Relaxed point defects in Ti2CN (P4/mmm)

Each is one defect in a periodic cell, named by the atoms that it adds and removes. Nearby atoms may have rearranged, and its site needn't be the most stable one. Unless it was free, the lattice is the bulk crystal's, which may come from another functional.

Ni in place of one Ti atom (C18N18NiTi35, net moment 2.1 μB), relaxed in r2SCAN:
72
Lattice="-3.0246 -3.0246 8.5501 6.0492 -6.0492 4.2751 3.0246 9.0738 0" pbc="T T T"
Ni 0 0 0
N 1.512 4.537 0
C 3.025 -3.025 2.138
Ti 1.5 -1.501 2.105
C 3.016 0 2.128
Ti 1.508 1.507 2.112
Ti 4.537 1.512 2.138
C 3.025 3.027 2.14
Ti 1.512 4.537 2.127
Ti 4.545 4.547 2.15
C 3.024 6.058 2.131
C -0.002 0.001 2.15
N 4.507 -4.511 4.276
Ti 3 -2.982 4.278
Ti 6.049 -3.039 4.275
N -1.512 -1.512 4.275
N 1.5 -1.51 4.272
N 4.532 -1.521 4.272
Ti 0.018 0 4.282
Ti 3.015 0 4.27
Ti 6.007 -0.026 4.274
N 1.506 1.519 4.271
N 4.54 1.514 4.272
N 7.534 1.484 4.274
Ti 0 3.025 4.275
Ti 3.027 3.012 4.276
Ti 6.066 3.025 4.277
N 1.513 4.538 4.277
N 4.535 4.539 4.275
Ti 3.014 6.058 4.276
Ti 1.512 -4.537 6.413
Ti 4.544 -4.543 6.395
C -0.008 -3.024 6.419
C 3.022 -3.024 6.415
C 6.049 -3.032 6.407
Ti -1.519 -1.519 6.439
Ti 1.505 -1.506 6.428
Ti 4.528 -1.52 6.41
C -0.001 0.003 6.411
C 3.025 0 6.413
C 6.05 -0.003 6.415
Ti 1.521 1.52 6.415
Ti 4.544 1.506 6.397
Ti 7.568 1.519 6.386
C 0.001 3.032 6.418
C 3.027 3.024 6.41
C 6.057 3.024 6.407
Ti 1.505 4.543 6.43
Ti 3.035 -6.058 8.549
N 4.536 -4.538 8.548
Ti -0.017 -3.025 8.548
Ti 3.022 -3.012 8.55
Ti 6.031 0 8.543
Ti 0 3.039 8.55
Ti 3.049 2.982 8.547
N 1.542 4.511 8.549
N 1.515 -4.539 8.55
N -1.485 -1.484 8.551
N 1.509 -1.514 8.553
N 4.543 -1.519 8.554
Ti 0.042 0.026 8.551
Ti 3.034 0 8.555
N 1.517 1.521 8.553
N 4.549 1.51 8.553
C 3.026 -6.058 10.694
Ti 1.504 -4.547 10.675
Ti 4.537 -4.537 10.698
C 3.024 -3.027 10.686
Ti 4.541 -1.507 10.714
C 3.034 0 10.697
C 6.051 -0.001 10.675
Ti 4.549 1.501 10.72

Ni in place of one C atom (C17N18NiTi36), relaxed in r2SCAN:
72
Lattice="-3.0246 -3.0246 8.5501 6.0492 -6.0492 4.2751 3.0246 9.0738 0" pbc="T T T"
N 1.513 4.539 0
Ti 1.616 -1.612 2.137
Ni 0 0 2.138
C 3.027 -0.001 2.137
Ti 1.614 1.611 2.141
C 3.039 3.036 2.141
Ti 1.512 4.537 2.138
Ti 4.536 4.519 2.137
C 3.028 6.051 2.136
N 4.53 -4.532 4.265
Ti 3.025 -3.025 4.275
Ti 6.047 -3.045 4.293
N 1.519 -1.517 4.285
N 4.537 -1.511 4.274
Ti 3.006 0.001 4.262
Ti 6.048 -0.015 4.26
N 1.523 1.522 4.286
N 4.537 1.512 4.275
N 7.55 1.503 4.264
Ti -0.003 3.003 4.258
Ti 3.026 3.039 4.29
Ti 6.068 3.024 4.288
N 1.512 4.535 4.275
N 4.537 4.536 4.276
Ti 3.027 6.07 4.258
Ti -0.003 0.001 4.411
Ti 4.433 -4.437 6.413
C 0.001 -3.026 6.414
C 3.008 -3.016 6.415
C 6.046 -3.026 6.414
Ti -1.512 -1.512 6.413
Ti 1.516 -1.517 6.428
Ti 4.537 -1.494 6.413
C -0.002 0.004 6.429
C 3.023 0 6.417
C 6.035 -0.011 6.409
Ti 7.459 1.414 6.409
Ti 1.516 1.523 6.425
Ti 4.516 1.519 6.407
C 0 3.025 6.413
C 3.025 3.027 6.41
C 6.046 3.025 6.413
Ti 1.521 4.53 6.395
Ti 4.512 4.533 6.407
Ti 3.042 -6.045 8.533
N -1.502 -1.504 8.544
N 4.53 -1.508 8.548
Ti 0.005 0.01 8.54
N 4.533 1.506 8.546
Ti 3.033 3.021 8.534
N 1.523 4.527 8.539
N 1.512 -4.537 8.55
N 4.526 -4.527 8.561
Ti -0.017 -3.028 8.567
Ti 3.016 -3.021 8.567
N 1.517 -1.506 8.554
Ti 3.025 0 8.55
Ti 6.044 -0.01 8.56
N 1.519 1.508 8.552
N 7.551 1.504 8.556
Ti 0.003 3.046 8.567
C 0.016 -6.058 10.686
C 3.024 -6.048 10.686
Ti 1.537 -4.533 10.693
Ti 4.528 -4.53 10.705
C 3.024 -3.027 10.69
Ti 1.533 -1.519 10.693
Ti 4.533 -1.523 10.676
C 3.026 0 10.683
C 6.051 -0.004 10.671
Ti 4.533 1.517 10.672
Ti 6.052 -0.001 12.69

Ni in place of one N atom (C18N17NiTi36), relaxed in r2SCAN:
72
Lattice="-3.0246 -3.0246 8.5501 6.0492 -6.0492 4.2751 3.0246 9.0738 0" pbc="T T T"
Ti 1.512 -1.499 2.129
C -0.005 -0.004 2.142
C 3.028 -0.002 2.146
Ti 4.525 1.514 2.133
C 3.03 3.029 2.146
Ti 1.512 4.526 2.132
C 3.025 6.049 2.138
C 6.047 6.047 2.137
Ti 4.542 4.544 2.158
Ti 1.513 1.515 2.306
N 4.511 -4.539 4.276
Ti 3.001 -3.034 4.271
Ti 5.933 -2.918 4.274
N 1.511 -1.511 4.276
N 4.517 -1.494 4.278
N 7.559 -1.489 4.276
Ti 0 0 4.275
Ti 3.044 -0.023 4.279
Ti 6.063 0.019 4.275
N 1.514 1.515 4.302
N 4.533 1.513 4.281
N 7.54 1.497 4.273
Ti 8.965 2.912 4.274
Ti 3.036 3.049 4.279
Ti 6.032 3.036 4.273
N 1.512 4.537 4.275
N 4.538 4.534 4.276
Ti 3.048 6.033 4.271
Ti -1.513 -1.515 6.244
Ti 4.548 -4.537 6.404
C 0.005 -3.029 6.405
C 3.025 -3.025 6.413
C 6.044 -3.02 6.42
Ti 1.501 -1.512 6.421
Ti 4.532 -1.509 6.43
C 0.005 0.004 6.408
C 3.027 0 6.413
C 6.047 0.001 6.413
Ti 1.519 1.517 6.387
Ti 4.537 1.512 6.413
Ti 7.554 1.507 6.438
C 0 3.025 6.412
C 3.026 3.023 6.413
C 6.047 3.024 6.412
Ti 1.513 4.548 6.418
Ti 4.542 4.534 6.396
Ti 3.005 -6.026 8.546
N 1.532 -4.555 8.547
N 4.538 -4.539 8.549
N 1.539 -1.51 8.55
N 4.536 -1.51 8.55
Ti 6.037 -0.025 8.546
N 4.541 1.511 8.544
N 7.56 1.509 8.523
Ti 3.011 3.006 8.55
N 1.515 4.513 8.549
Ti 0.116 -3.131 8.551
Ti 3.048 -3.015 8.555
Ti 6.026 -3.008 8.554
Ni -1.512 -1.512 8.55
Ti 3.041 -0.012 8.552
Ti 0.109 0.113 8.551
N 1.534 1.528 8.552
Ti 0 3.025 8.55
C 3.021 -6.047 10.679
Ti 4.537 -4.55 10.696
Ti 1.512 -4.537 10.688
C 3.026 -3.023 10.688
Ti 4.532 -1.52 10.668
C 3.025 0 10.688
C 6.043 -0.005 10.679
Ti 4.548 1.511 10.692
